Relaxed structures from a DFT study of antisite disorder in Mo5Si3 (I4/mcm); long-range order parameter 0.76, where 1 is ordered and 0 random

They can include metastable forms, forms that only their symmetry keeps from distorting, and reference structures, such as a clean host or a free molecule. Many lattices were held, and may come from another functional. Learned potentials proposed many of the starting structures, and made any amorphous part.

A periodic cell (120 Mo and 72 Si atoms), relaxed in PBEsol with the lattice free:
192
Lattice="-9.6686 -9.655 -0.0169 -9.7027 9.689 -0.0172 -0.0258 0.0002 -14.6347" pbc="T T T"
Si -10.256 -2.522 -14.63
Si -3.182 -1.712 -14.629
Si -12.705 -1.611 -14.616
Mo -11.927 0.772 -14.606
Mo -9.105 2.171 -14.561
Mo -4.124 2.651 -14.573
Mo -7.009 4.142 -14.561
Mo -12.429 5.533 -14.619
Mo -5.518 -2.584 -14.509
Si -8.043 6.426 -14.544
Si -7.949 -3.257 -14.4
Si -9.673 -9.618 -13.48
Si -14.498 -4.81 -13.475
Mo -9.703 -4.85 -13.403
Si -4.911 -4.815 -13.364
Mo -14.542 0.033 -13.437
Si -9.738 0.028 -13.416
Mo -4.872 0.032 -13.433
Si -10.237 5.143 -13.341
Mo -2.325 -0.48 -12.48
Mo -13.929 -2.635 -12.371
Mo -12.334 -5.562 -12.254
Si -10.386 2.633 -12.293
Si -8.049 3.229 -12.332
Mo -8.875 7.509 -12.324
Mo -10.446 -7.458 -12.234
Si -8.09 -6.483 -12.228
Mo -11.418 -3.062 -12.248
Mo -8.993 -2.134 -12.228
Si -6.556 -1.606 -12.244
Mo -11.918 -0.576 -12.173
Mo -17.215 0.75 -12.18
Mo -7.501 0.753 -12.247
Si -12.916 1.699 -12.214
Mo -15.279 2.655 -12.249
Mo -5.589 2.67 -12.195
Mo -12.458 4.159 -12.203
Mo -6.94 5.567 -12.218
Si -16.155 -1.556 -12.115
Si -3.288 1.719 -12.054
Mo -7.04 -4.192 -12.026
Mo -4.3 -2.689 -11.951
Mo -11.433 6.855 -11.957
Si -9.29 5.223 -11.082
Si -14.494 -4.801 -11.021
Mo -9.711 -4.78 -10.975
Mo -14.517 0.041 -10.968
Mo -4.868 -0.004 -10.969
Si -9.737 0.082 -11.031
Mo -9.908 9.455 -11.033
Si -14.622 4.769 -10.941
Mo -9.043 2.235 -10.007
Si -11.301 3.291 -9.967
Mo -7.022 4.168 -9.862
Mo -8.972 -7.474 -9.822
Si -11.313 -6.414 -9.764
Mo -12.407 -4.117 -9.795
Mo -15.217 -2.641 -9.771
Mo -10.408 -2.082 -9.782
Si -12.869 -1.648 -9.788
Si -3.056 -1.625 -9.823
Mo -17.168 -0.676 -9.785
Mo -7.563 -0.633 -9.794
Si -6.508 1.657 -9.792
Mo -13.791 2.639 -9.809
Mo -4.146 2.712 -9.764
Si -7.426 -5.401 -9.739
Si -8.068 -3.058 -9.749
Si -5.52 -2.242 -9.721
Mo -11.88 0.788 -9.74
Mo -2.212 0.791 -9.749
Si -16.184 1.718 -9.73
Mo -12.414 5.504 -9.644
Mo -10.256 7.369 -9.608
Si -7.917 6.511 -9.451
Mo -9.723 4.835 -8.678
Mo -14.515 0.013 -8.563
Si -19.358 0.058 -8.575
Si -9.69 0.122 -8.59
Mo -9.726 -4.743 -8.538
Mo -4.83 0.009 -8.543
Si -14.522 4.723 -8.538
Si -4.895 4.821 -8.537
Si -8.115 3.212 -7.528
Mo -10.465 -7.471 -7.356
Mo -6.972 -4.231 -7.428
Mo -4.136 -2.721 -7.437
Mo -9.056 -2.101 -7.366
Mo -6.587 -1.76 -7.364
Mo -11.879 -0.602 -7.353
Mo -5.609 2.655 -7.359
Si -11.954 4.215 -7.388
Mo -7.964 -6.59 -7.34
Mo -12.372 -5.572 -7.327
Mo -11.481 -3.083 -7.319
Mo -13.91 -2.67 -7.334
Si -16.175 -1.659 -7.34
Mo -2.17 -0.672 -7.34
Mo -17.162 0.635 -7.338
Mo -7.515 0.793 -7.339
Si -3.25 1.627 -7.333
Si -12.876 1.713 -7.322
Mo -10.436 2.207 -7.342
Mo -15.175 2.624 -7.303
Mo -7.025 5.486 -7.254
Si -11.328 6.559 -7.2
Mo -8.969 7.518 -7.24
Mo -9.701 -4.83 -6.156
Si -19.357 0.043 -6.142
Mo -14.516 0 -6.114
Mo -4.882 0.001 -6.113
Si -9.688 0.052 -6.112
Si -14.507 4.786 -6.129
Mo -9.663 4.821 -6.099
Si -4.914 4.783 -6.077
Si -8.008 -3.149 -5.165
Mo -3.089 -1.776 -4.968
Si -12.861 -1.687 -5.01
Si -16.201 1.684 -4.971
Mo -12.356 5.409 -5.021
Mo -8.976 -7.518 -4.907
Si -11.301 -6.47 -4.889
Mo -5.519 -2.721 -4.929
Mo -15.248 -2.613 -4.899
Mo -10.375 -2.171 -4.922
Mo -17.188 -0.7 -4.881
Mo -7.502 -0.702 -4.892
Mo -11.872 0.749 -4.91
Mo -2.133 0.698 -4.937
Mo -8.942 2.156 -4.866
Mo -4.117 2.62 -4.944
Mo -13.796 2.66 -4.875
Si -7.409 4.145 -4.94
Si -8.047 6.51 -4.876
Mo -10.342 7.512 -4.851
Mo -7 -5.467 -4.826
Mo -12.414 -4.188 -4.845
Si -6.474 1.696 -4.786
Si -11.263 3.181 -4.751
Mo -9.652 -4.823 -3.746
Mo -4.854 -0.057 -3.714
Si -19.366 0.027 -3.681
Mo -14.482 0.044 -3.726
Si -9.693 -0.019 -3.677
Si -14.537 4.857 -3.701
Mo -5.292 4.594 -3.641
Mo -9.683 4.877 -3.587
Si -3.161 1.572 -2.673
Si -11.361 -3.242 -2.587
Si -16.111 -1.531 -2.565
Mo -11.963 -0.686 -2.568
Si -8.052 -6.519 -2.51
Si -7.307 -4.216 -2.482
Mo -4.06 -2.656 -2.475
Mo -8.928 -2.244 -2.485
Si -6.444 -1.751 -2.457
Mo -17.181 0.738 -2.5
Mo -10.36 2.178 -2.456
Mo -15.265 2.62 -2.523
Mo -10.389 -7.488 -2.443
Mo -12.333 -5.649 -2.445
Mo -13.84 -2.663 -2.36
Mo -7.511 0.619 -2.428
Si -12.86 1.7 -2.412
Mo -7.826 3.159 -2.423
Mo -12.363 4.164 -2.423
Si -11.308 6.495 -2.442
Mo -8.941 7.531 -2.404
Mo -2.133 -0.648 -2.346
Mo -5.385 2.484 -2.297
Mo -7.121 5.718 -2.298
Mo -14.49 0.048 -1.255
Mo -9.644 -4.786 -1.249
Mo -5.082 -4.701 -1.246
Mo -9.876 -0.322 -1.201
Mo -4.834 -0.058 -1.234
Si -19.345 0.046 -1.243
Si -4.853 4.828 -1.214
Mo -9.682 4.84 -1.066
Si -11.377 3.23 -0.178
Mo -12.288 -4.127 -0.053
Si -15.107 -2.249 -0.082
Mo -17.145 -0.752 -0.054
Si -2.547 0.679 -0.118
Mo -8.932 -7.515 -0.04
Si -11.279 -6.505 -0.045
Mo -7.051 -5.577 -0.041
Mo -7.504 -0.799 -0.012
Si -16.157 1.619 -0.038
Si -6.548 1.621 -0.033
Mo -13.838 2.727 -0.025
Mo -10.376 7.527 -0.017

A periodic cell (120 Mo and 72 Si atoms), relaxed in PBEsol with the lattice free:
192
Lattice="-9.574 9.5659 -0.0285 4.8877 4.8479 12.2134 9.7444 9.7512 -4.8949" pbc="T T T"
Si 4.967 14.474 -3.693
Si 9.732 9.738 -3.616
Mo 5.664 7.095 -2.468
Si 3.323 8.035 -2.501
Mo 2.313 10.394 -2.457
Si 6.534 11.398 -2.53
Mo -0.518 11.877 -2.47
Si 1.776 12.864 -2.49
Mo 2.789 15.193 -2.456
Si -1.439 16.105 -2.486
Mo 7.581 9.003 -2.402
Mo 8.969 11.908 -2.419
Mo 4.212 12.344 -2.435
Mo -2.546 13.81 -2.444
Mo 0.913 17.126 -2.433
Si 3.415 17.609 -2.448
Si 4.85 4.977 -1.26
Mo 4.94 9.712 -1.254
Si 4.991 14.456 -1.277
Mo 0.04 4.862 -1.215
Mo -4.709 9.639 -1.22
Si 0.128 9.694 -1.184
Si 9.747 9.772 -1.217
Mo 0.125 14.453 -1.222
Mo 2.713 3.893 -0.436
Mo -1.711 3.053 -0.107
Si 4.405 7.338 -0.095
Mo -4.099 12.256 -0.073
Mo 7.112 15.158 -0.147
Mo 4.229 16.653 -0.08
Mo 2.333 18.653 -0.138
Mo -5.533 6.927 0.019
Mo -0.601 7.506 0.026
Si -3.138 7.868 -0.015
Si 6.65 8.134 -0.007
Mo 2.327 8.926 -0.011
Si -2.388 10.185 0.019
Mo 7.561 10.484 -0.005
Si 3.344 11.297 0.026
Mo 0.948 11.838 -0.004
Mo 10.493 11.89 0.02
Mo 5.689 12.333 -0.033
Mo -1.633 12.633 -0.035
Mo 2.788 13.778 -0.016
Mo -2.51 15.192 -0.036
Si 1.774 16.111 -0.041
Mo -0.528 17.123 -0.024
Mo 0.686 2.121 0.077
Mo -2.613 5.453 0.056
Mo 2.026 6.398 0.075
Si -6.373 11.118 0.118
Si 8.179 12.916 0.063
Mo -7.422 8.888 0.255
Mo 0.093 4.844 1.174
Mo 4.557 5.107 1.155
Mo -4.673 9.569 1.23
Mo 4.904 9.64 1.238
Si 0.111 9.703 1.21
Mo 0.137 14.448 1.184
Si 4.958 14.516 1.166
Si 0.16 19.286 1.18
Mo 5.037 19.294 1.206
Si -3.111 11.349 2.269
Si -2.218 4.227 2.357
Si -1.517 6.567 2.423
Mo -4.008 6.902 2.41
Mo 5.609 7.051 2.446
Mo 0.811 7.538 2.436
Mo -2.045 9.047 2.433
Mo 2.277 10.343 2.448
Si 6.532 11.305 2.417
Mo -0.552 11.84 2.389
Mo 8.993 11.902 2.414
Mo -5.529 12.198 2.427
Mo 4.246 12.368 2.406
Si 11.331 12.902 2.431
Mo -2.566 13.789 2.373
Mo 7.117 13.804 2.39
Mo 2.776 15.265 2.375
Si -1.478 16.09 2.398
Mo 5.66 16.642 2.4
Mo 0.908 17.122 2.393
Si 3.372 17.713 2.357
Mo 2.295 19.987 2.417
Si 1.582 3.074 2.464
Si 3.253 7.982 2.509
Mo 7.593 8.992 2.451
Si -7.027 10.165 2.482
Si 1.802 12.855 2.509
Si 8.14 16.251 2.456
Mo 2.598 5.422 2.584
Mo 0.014 4.799 3.647
Mo -4.721 9.564 3.646
Si 9.742 9.73 3.643
Mo 0.12 14.469 3.627
Si 4.932 14.523 3.61
Mo 9.798 14.588 3.631
Mo 5.013 19.301 3.649
Si 0.059 9.681 3.655
Mo 4.907 9.67 3.675
Si -4.722 14.373 3.658
Si -2.391 10.148 4.831
Mo 7.58 10.466 4.815
Mo 0.749 11.842 4.846
Mo -3.947 12.14 4.777
Mo 5.729 12.365 4.813
Si -1.545 12.792 4.761
Si 8.183 12.942 4.834
Mo 7.127 15.201 4.803
Mo 4.204 16.674 4.848
Mo -0.544 17.182 4.8
Mo 9.26 17.228 4.799
Mo 6.779 17.652 4.794
Mo 2.65 4.011 4.914
Si 1.663 6.456 4.889
Mo 4.172 6.978 4.943
Mo -0.703 7.486 4.868
Si -3.165 7.843 4.854
Si 6.546 8.071 4.926
Mo 2.193 8.931 4.929
Mo 3.186 11.407 4.861
Mo 10.453 11.871 4.857
Mo 12.405 13.717 4.918
Mo 2.784 13.883 4.88
Mo -2.52 15.168 4.908
Si 1.711 16.113 4.898
Mo 2.326 18.547 4.857
Si 3.322 20.845 4.9
Si -6.323 11.178 4.983
Mo 9.848 14.602 6.037
Mo 0.012 4.861 6.11
Mo 4.926 9.69 6.07
Si 0.022 9.763 6.083
Mo 0.095 14.452 6.104
Si 4.978 14.531 6.057
Si 0.209 19.294 6.067
Mo 5.03 19.306 6.08
Mo -4.494 14.237 6.204
Si -1.468 16.268 7.097
Mo 2.626 5.458 7.192
Mo -2.097 8.997 7.197
Si 2.612 10.28 7.218
Si 6.561 11.386 7.202
Mo 9.097 11.944 7.224
Mo 4.292 12.349 7.236
Si 8.122 16.19 7.169
Mo 5.659 16.696 7.235
Mo 0.775 7.582 7.281
Si 3.261 7.939 7.309
Mo 7.649 9.208 7.312
Si -3.167 11.315 7.292
Mo 7.194 13.797 7.301
Mo 2.739 15.217 7.315
Mo 10.438 17.183 7.262
Si 3.327 17.692 7.336
Mo 7.688 18.658 7.29
Mo 2.356 20.013 7.299
Mo 4.335 21.962 7.297
Mo 5.664 7.162 7.388
Mo -0.788 11.931 7.358
Mo -5.558 12.12 7.357
Mo 1.799 12.661 7.365
Si 11.422 12.909 7.359
Mo 12.457 15.164 7.363
Si 6.643 20.971 7.359
Si -2.309 14.007 7.524
Mo 0.785 17.201 7.488
Si 0.034 9.779 8.506
Mo 4.867 9.759 8.545
Si 9.714 9.849 8.548
Mo 0.101 14.534 8.549
Mo 4.931 14.465 8.547
Mo 9.788 14.594 8.492
Mo 5.024 19.297 8.524
Mo 4.822 4.996 8.649
Si 6.698 8.116 9.475
Mo 2.236 9.108 9.607
Mo 2.088 6.491 9.679
Si 7.294 10.356 9.717
Mo -2.138 10.505 9.741
Si -4.201 12.083 9.667
Si 4.412 7.371 9.816
Si 3.296 11.408 9.849
Mo 0.77 11.838 9.807
Mo 5.761 12.323 9.841
Si 1.885 16.187 9.766
Si -0.451 16.83 9.834
Si -1.587 12.913 9.948
Mo 2.774 13.863 9.872
Mo -2.533 15.278 9.936
Si 0.071 9.655 10.954
Si -4.642 14.331 11.051

A periodic cell (120 Mo and 72 Si atoms), relaxed in PBEsol with the lattice free:
192
Lattice="0.0662 -9.6783 -9.7933 -9.7307 9.7421 -4.8944 9.5794 9.5971 -4.8819" pbc="T T T"
Si -0.006 9.764 -18.411
Mo 0.784 7.482 -17.17
Mo -1.667 6.875 -17.08
Mo 2.651 5.394 -17.048
Mo -0.143 9.469 -15.951
Si 4.796 4.802 -15.892
Mo -0.062 4.91 -15.915
Si -4.87 4.682 -15.822
Si -4.279 2.213 -14.86
Si -3.273 8.057 -14.877
Mo 7.522 0.736 -14.787
Mo -2.197 0.784 -14.758
Si -6.693 1.616 -14.797
Si 2.235 4.171 -14.772
Mo 5.476 2.604 -14.747
Mo -2.803 5.587 -14.664
Si 1.557 6.521 -14.707
Mo 4.022 6.975 -14.665
Mo 0.635 11.858 -14.701
Mo 2.852 1.683 -14.631
Mo 0.337 2.45 -14.561
Si -1.974 3.304 -14.554
Mo 2.145 8.946 -14.64
Mo -2.237 10.412 -14.627
Mo -0.765 7.475 -14.498
Mo -4.802 0.061 -13.475
Si -0.058 0.055 -13.507
Si 4.693 4.729 -13.507
Mo 4.818 -0.109 -13.36
Si -4.919 4.722 -13.413
Mo -0.085 4.881 -13.441
Si -0.045 9.686 -13.435
Mo -0.141 14.518 -13.44
Si 6.501 1.762 -12.551
Mo 2.521 5.469 -12.367
Mo 2.759 -4.244 -12.259
Mo 0.735 -2.219 -12.325
Si -6.379 -1.644 -12.344
Mo 7.372 -0.509 -12.33
Mo 8.987 2.143 -12.322
Mo 6.929 4.135 -12.251
Mo -7.085 5.645 -12.26
Mo 5.485 6.997 -12.252
Mo -0.84 11.842 -12.28
Mo 5.502 -2.878 -12.215
Mo -4.03 -2.64 -12.223
Si -2.448 -0.589 -12.226
Si 2.439 0.48 -12.192
Mo -7.442 0.801 -12.219
Si -5.501 2.333 -12.162
Mo -0.864 2.324 -12.212
Mo 4.083 2.541 -12.185
Si 1.565 3.083 -12.224
Si -8.001 3.291 -12.16
Si -1.682 6.5 -12.2
Mo -4.159 7.034 -12.241
Mo 0.681 7.507 -12.172
Si 3.132 7.985 -12.17
Mo -2.257 8.949 -12.242
Mo 2.093 10.356 -12.196
Si -3.281 11.28 -12.241
Si 1.507 12.847 -12.225
Si -3.21 1.695 -12.114
Mo -2.757 4.227 -12.117
Si -1.617 -3.011 -12.014
Si 3.295 -1.753 -12.018
Mo 0.047 -4.872 -11.163
Mo -0.012 -0.029 -11.114
Mo -4.906 9.69 -11.061
Mo -4.842 -0.031 -10.972
Si 5.225 0.372 -11.022
Mo -0.071 4.84 -10.981
Mo 4.756 4.838 -11.011
Si -4.957 4.891 -11.026
Mo 4.746 9.627 -10.952
Si -0.072 9.66 -10.991
Mo -0.081 14.524 -10.999
Si 0.569 -7.113 -9.853
Si 1.677 -3.259 -9.938
Mo -4.238 2.676 -9.921
Si 8.003 3.146 -9.86
Mo 0.601 11.837 -9.852
Si -1.687 12.869 -9.945
Si -1.701 -6.348 -9.817
Mo -2.627 -3.994 -9.79
Mo 2.126 -0.74 -9.838
Mo -2.175 0.681 -9.843
Si 3.185 1.55 -9.803
Mo 0.624 2.192 -9.758
Si -1.728 3.216 -9.76
Mo 2.563 4.024 -9.848
Mo -7.111 4.204 -9.811
Mo -2.689 5.634 -9.769
Si 1.56 6.428 -9.775
Si -8.109 6.546 -9.764
Mo -5.635 7.066 -9.811
Mo -0.769 7.529 -9.766
Si -3.277 8.076 -9.804
Mo -2.23 10.382 -9.795
Mo -4.143 12.265 -9.758
Mo 2.608 13.699 -9.76
Mo 1.684 16.133 -9.779
Mo -0.724 17.188 -9.807
Mo 2.625 -5.653 -9.73
Mo 4.148 -2.795 -9.74
Mo -0.638 -2.229 -9.677
Si -3.207 -1.589 -9.687
Si -6.497 1.668 -9.695
Mo 5.536 2.62 -9.748
Mo 6.991 5.523 -9.716
Mo 4.005 6.963 -9.741
Si 6.355 8 -9.713
Mo 2.089 8.926 -9.727
Si 3.099 11.263 -9.692
Mo -2.789 15.114 -9.694
Mo 4.845 -0.121 -8.701
Mo 0.061 -4.83 -8.605
Si -0.014 0.005 -8.567
Mo -4.934 9.644 -8.61
Mo -0.102 14.506 -8.552
Mo -4.851 0.046 -8.52
Mo -4.803 4.779 -8.547
Mo -0.071 4.838 -8.547
Si 4.777 4.768 -8.524
Mo 4.756 9.609 -8.485
Si -0.031 9.764 -8.537
Mo 4.12 2.493 -7.455
Mo -7.55 10.398 -7.452
Si 3.222 -1.637 -7.414
Mo -0.783 2.157 -7.352
Si 1.563 3.137 -7.416
Mo 6.979 4.036 -7.362
Mo 2.548 5.414 -7.357
Mo -7.034 5.558 -7.377
Mo -4.138 7.065 -7.39
Mo -9.015 7.573 -7.398
Mo -2.18 8.985 -7.353
Si -3.359 11.258 -7.39
Si 6.433 11.272 -7.363
Mo -1.061 12.003 -7.415
Si -1.596 -3.192 -7.326
Mo 0.76 -2.18 -7.347
Mo -2.17 -0.714 -7.303
Mo 2.17 0.716 -7.34
Si -3.23 1.644 -7.342
Mo -5.582 2.67 -7.254
Mo -2.638 4.128 -7.273
Si -1.634 6.492 -7.314
Mo 5.479 6.892 -7.253
Mo 0.72 7.532 -7.346
Si -6.548 8.006 -7.289
Mo 7.466 8.9 -7.34
Si 2.503 10.171 -7.302
Mo 4.068 12.266 -7.309
Mo 1.519 12.526 -7.301
Si 7.947 6.409 -7.172
Si 3.201 7.857 -7.208
Mo -5.661 12.277 -7.202
Si -2.479 14.123 -7.219
Mo -4.915 9.596 -6.153
Mo 0.023 -4.81 -6.132
Si 0.001 -0.025 -6.138
Si -4.826 4.872 -6.073
Mo 0.293 10.056 -6.114
Mo 4.521 4.588 -6.027
Mo 0.007 4.791 -6.037
Mo 4.78 9.633 -6.019
Mo -0.643 7.603 -5.041
Si -3.163 8.075 -4.963
Mo -0.762 -2.18 -4.921
Mo 2.185 -0.753 -4.945
Mo -2.152 0.756 -4.911
Si 3.214 1.647 -4.914
Mo 0.735 2.115 -4.937
Mo -4.068 2.662 -4.896
Si 2.279 4.16 -4.868
Mo -2.676 5.58 -4.873
Mo -5.449 7.035 -4.87
Mo 6.522 7.857 -4.883
Mo -7.528 8.999 -4.917
Si -1.572 3.218 -4.768
Si 1.6 6.446 -4.831
Mo 4.121 6.871 -4.79
Mo 2.208 8.859 -4.831
Si 0.006 -0.02 -3.703
Si -0.386 5.284 -3.701
Si 4.814 4.594 -3.578
Si -4.837 4.85 -3.646
Si 1.59 3.203 -2.637
Mo -2.665 4.21 -2.465
Mo -0.632 2.15 -2.408
Si 0.092 0.031 -1.265
